Relaxed crystal structures

Ga2SiO4 (P63), no spin, relaxed in r2SCAN:
{"group": "P6_3", "cell": {"a": 5.173, "c": 8.956}, "sites": [["Ga", "2a", 0, 0, 0], ["Ga", "2b", "1/3", "2/3", 0.1071], ["Si", "2b", "1/3", "2/3", 0.7269], ["O", "2b", "1/3", "2/3", 0.905], ["O", "6c", 0.028, 0.6489, 0.662]]}
